Relaxed surfaces of La5Ru2Bi (I4/mcm)

Miller indices refer to the conventional cell with roughly a = 8.1 Å, c = 14.2 Å. A slab's termination, or an adsorbate's site, needn't be the most stable one. Unless it was free, the lattice is the bulk crystal's, which may come from another functional.

A (001) slab (4 Bi, 20 La and 8 Ru atoms), relaxed in r2SCAN with the first 16 atoms held:
32
Lattice="8.301 0 0 0 8.301 0 0 0 28.0196" pbc="T T F"
La 0 0 11.336
Ru 2.531 1.619 11.336
Ru 6.682 2.531 11.336
La 4.151 4.151 11.336
Ru 1.619 5.77 11.336
Ru 5.77 6.682 11.336
La 5.434 1.283 13.167
La 1.283 2.867 13.167
La 7.018 5.434 13.167
La 2.867 7.018 13.167
Bi 0 0 14.852
Bi 4.151 4.151 14.852
La 2.867 1.283 16.537
La 7.018 2.867 16.537
La 1.283 5.434 16.537
La 5.434 7.018 16.537
Bi 0 0 7.989
Bi 4.151 4.151 7.989
La 5.553 1.403 9.358
La 1.403 2.748 9.358
La 6.898 5.553 9.358
La 2.748 6.898 9.358
La 0 0 18.249
La 4.151 4.151 18.249
Ru 5.646 1.496 18.473
Ru 1.496 2.655 18.473
Ru 6.805 5.646 18.473
Ru 2.655 6.805 18.473
La 2.858 1.293 20.144
La 7.008 2.858 20.144
La 1.293 5.443 20.144
La 5.443 7.008 20.144

A (001) slab (8 Bi, 40 La and 16 Ru atoms), relaxed in r2SCAN with the first 20 atoms held:
64
Lattice="8.301 0 0 0 16.602 0 0 0 29.7042" pbc="T T F"
La 5.434 1.283 13.167
La 1.283 2.867 13.167
La 7.018 5.434 13.167
La 2.867 7.018 13.167
La 5.434 9.584 13.167
La 1.283 11.168 13.167
La 7.018 13.735 13.167
La 2.867 15.319 13.167
Bi 0 0 14.852
Bi 4.151 4.151 14.852
Bi 0 8.301 14.852
Bi 4.151 12.452 14.852
La 2.867 1.283 16.537
La 7.018 2.867 16.537
La 1.283 5.434 16.537
La 5.434 7.018 16.537
La 2.867 9.584 16.537
La 7.018 11.168 16.537
La 1.283 13.735 16.537
La 5.434 15.319 16.537
Bi 4.134 4.164 7.926
Bi 8.284 16.589 7.926
La 5.818 1.692 9.413
La 1.668 2.459 9.413
La 6.693 5.547 9.518
La 2.413 6.508 9.547
La 6.564 14.244 9.547
La 2.543 15.206 9.518
La 4.88 9.282 9.699
La 0.73 11.471 9.699
Ru 2.87 1.173 11.298
Ru 7.02 2.977 11.298
Ru 1.201 5.319 11.271
Ru 5.397 6.955 11.329
Ru 2.304 9.636 11.279
Ru 6.455 11.117 11.279
Ru 1.246 13.798 11.329
Ru 5.352 15.434 11.271
La 8.265 0.075 11.441
La 4.115 4.075 11.441
La 8.246 8.377 11.413
La 4.095 12.376 11.413
La 0.036 0.075 18.263
La 4.186 4.075 18.263
La 0.055 8.377 18.291
La 4.206 12.376 18.291
Ru 5.431 1.173 18.406
Ru 1.281 2.977 18.406
Ru 7.1 5.319 18.433
Ru 2.904 6.955 18.376
Ru 5.997 9.636 18.425
Ru 1.846 11.117 18.425
Ru 7.055 13.798 18.376
Ru 2.949 15.434 18.433
La 3.421 9.282 20.005
La 7.571 11.471 20.005
La 1.608 5.547 20.187
La 5.888 6.508 20.157
La 1.737 14.244 20.157
La 5.758 15.206 20.187
La 2.483 1.692 20.291
La 6.633 2.459 20.291
Bi 4.167 4.164 21.778
Bi 0.017 16.589 21.778

A (112) slab (6 Bi, 30 La and 12 Ru atoms), relaxed in r2SCAN:
48
Lattice="9.1599 0 0 0 11.7394 0 0 0 29.1586" pbc="T T F"
La 8.162 11.301 8.198
La 1.13 2.994 8.514
La 6.441 5.427 8.812
Ru 8.139 2.82 9.188
La 5.377 1.664 9.483
Bi 2.765 5.771 9.879
La 0.346 8.377 9.868
Bi 2.372 11.713 9.875
La 4.541 8.988 10.131
Ru 7.116 10.449 10.064
Ru 7.246 7.274 10.251
La 8.592 0.902 11.405
Ru 6.241 3.08 11.392
La 8.843 4.866 11.454
La 5.336 5.886 12.185
La 3.09 3.048 12.292
La 5.125 0.064 12.603
La 7.211 8.82 12.832
Ru 4.541 8.735 13.168
La 2.098 10.388 13.294
La 2.134 6.867 13.388
La 6.285 2.96 14.123
Ru 3.518 1.101 14.579
Ru 3.518 4.493 14.579
Bi 8.098 5.93 14.579
Bi 8.098 11.661 14.579
La 0.751 2.96 15.036
La 4.902 6.867 15.771
La 4.938 10.388 15.865
Ru 2.495 8.735 15.991
La 8.985 8.82 16.326
La 1.911 0.064 16.556
La 3.945 3.048 16.866
La 1.7 5.886 16.974
La 7.352 4.866 17.705
La 7.604 0.902 17.754
Ru 0.795 3.08 17.767
Ru 8.95 7.274 18.908
La 2.495 8.988 19.028
Ru 9.08 10.449 19.095
Bi 4.271 5.771 19.279
La 6.689 8.377 19.291
Bi 4.664 11.713 19.283
La 1.659 1.664 19.676
Ru 8.057 2.82 19.97
La 0.595 5.427 20.346
La 5.906 2.994 20.644
La 8.034 11.301 20.96

A (101) slab (8 Bi, 40 La and 16 Ru atoms), relaxed in r2SCAN:
64
Lattice="9.1599 0 0 -1.6373 14.7999 0 0 0 29.9374" pbc="T T F"
La 4.902 13.455 8.077
La 0.187 11.232 8.307
La 5.627 3.572 8.38
La 7.157 7.664 8.943
Ru 6.136 0.644 9.176
Ru 0.234 8.193 9.23
La 3.311 0.137 9.331
Bi 2.554 3.435 9.718
Bi 6.307 11.001 9.845
La 3.152 9.713 9.894
Ru 1.884 11.904 9.89
La 8.466 1.904 10
Ru 6.983 4.461 10.283
La 0.374 5.717 10.873
La 4.694 5.689 11.304
La -0.175 9.342 11.486
La 3.99 13.278 11.597
La -0.806 13.106 11.69
La 5.167 2.068 11.819
Ru 1.668 14.44 12.365
Ru 7.139 6.975 12.636
La 1.947 1.956 12.888
Bi 2.705 8.047 12.955
La 5.863 9.745 13.013
Bi 7.969 0.598 13.273
La 7.422 4.009 13.423
La 1.749 11.355 13.706
Ru 4.477 3.657 13.925
Ru -0.742 11.056 13.951
La 5.56 6.595 14.603
La -0.354 7.927 14.737
La 2.374 5.042 14.817
La 4.662 0.694 15.12
La 5.753 12.608 15.201
La -0.161 13.941 15.335
Ru 2.559 2.078 16.012
Ru 6.141 9.48 15.987
La 3.649 9.181 16.231
La 8.774 1.726 16.514
Bi 8.227 5.138 16.664
La -0.465 10.79 16.925
La 5.089 3.779 17.049
Bi 2.694 12.488 16.983
Ru 7.42 13.56 17.301
Ru 3.731 6.096 17.573
La 1.869 3.667 18.119
La 6.205 7.43 18.248
La 1.408 7.257 18.34
La 5.574 11.193 18.451
La 2.341 0.046 18.634
La 6.661 0.018 19.065
Ru 0.053 1.274 19.655
La 7.73 3.832 19.937
Ru 3.514 8.632 20.048
La 2.247 10.822 20.043
Bi -0.908 9.535 20.093
Bi 4.482 2.3 20.22
La 3.725 5.599 20.606
Ru 5.164 12.343 20.707
Ru 0.9 5.092 20.762
La 7.402 12.872 20.995
La 1.409 2.163 21.557
La 5.211 9.304 21.631
La 0.496 7.081 21.86

A (103) slab (6 Bi, 30 La and 12 Ru atoms), relaxed in r2SCAN with the first 19 atoms held:
48
Lattice="8.301 0 0 -4.1505 14.3 0 0 0 27.8293" pbc="T T F"
Bi 4.151 1.573 11.845
La 1.283 12.548 11.788
La 5.434 4.898 11.902
Ru 5.77 8.326 12.069
La 1.283 3.519 12.681
La 0 6.916 12.866
La -1.283 10.313 13.05
Ru 2.531 5.506 13.662
La 2.867 8.934 13.829
La 7.018 1.284 13.943
Bi 4.151 12.259 13.886
Ru 6.682 4.712 14.11
La -1.283 14.205 14.722
La 4.151 3.302 14.907
La 5.434 6.699 15.091
Ru 1.619 1.892 15.703
La 1.283 5.32 15.87
Bi 0 8.645 15.927
La 1.283 11.97 15.984
La 4.594 12.693 7.758
Ru 1.388 1.233 8.585
La -0.14 13.92 8.708
La 1.087 10.528 8.766
La 2.5 3.204 9.01
Ru 2.709 12.722 9.354
La 7.327 1.749 9.454
Bi -0.106 5.101 9.848
Ru -1.265 11.954 9.835
La -1.383 8.367 9.91
La 2.736 7.147 10.603
La 4.177 10.701 10.841
La -2.648 13.825 11.146
Ru 1.583 9.156 11.431
Ru 5.633 1.064 16.246
La -2.678 10.664 16.635
La 4.168 13.878 16.93
La 6.86 2.979 17.308
Ru -1.262 12.514 17.83
La 2.64 1.926 17.937
Bi 4.035 5.144 17.92
La 3.133 8.495 18.347
Ru 2.679 11.657 18.349
La -1.702 7.093 18.78
La 1.283 14.044 19.043
La -0.187 10.651 19.069
Ru 5.502 9.045 19.276
Bi -0.019 1.225 19.918
La 4.527 12.094 20.003
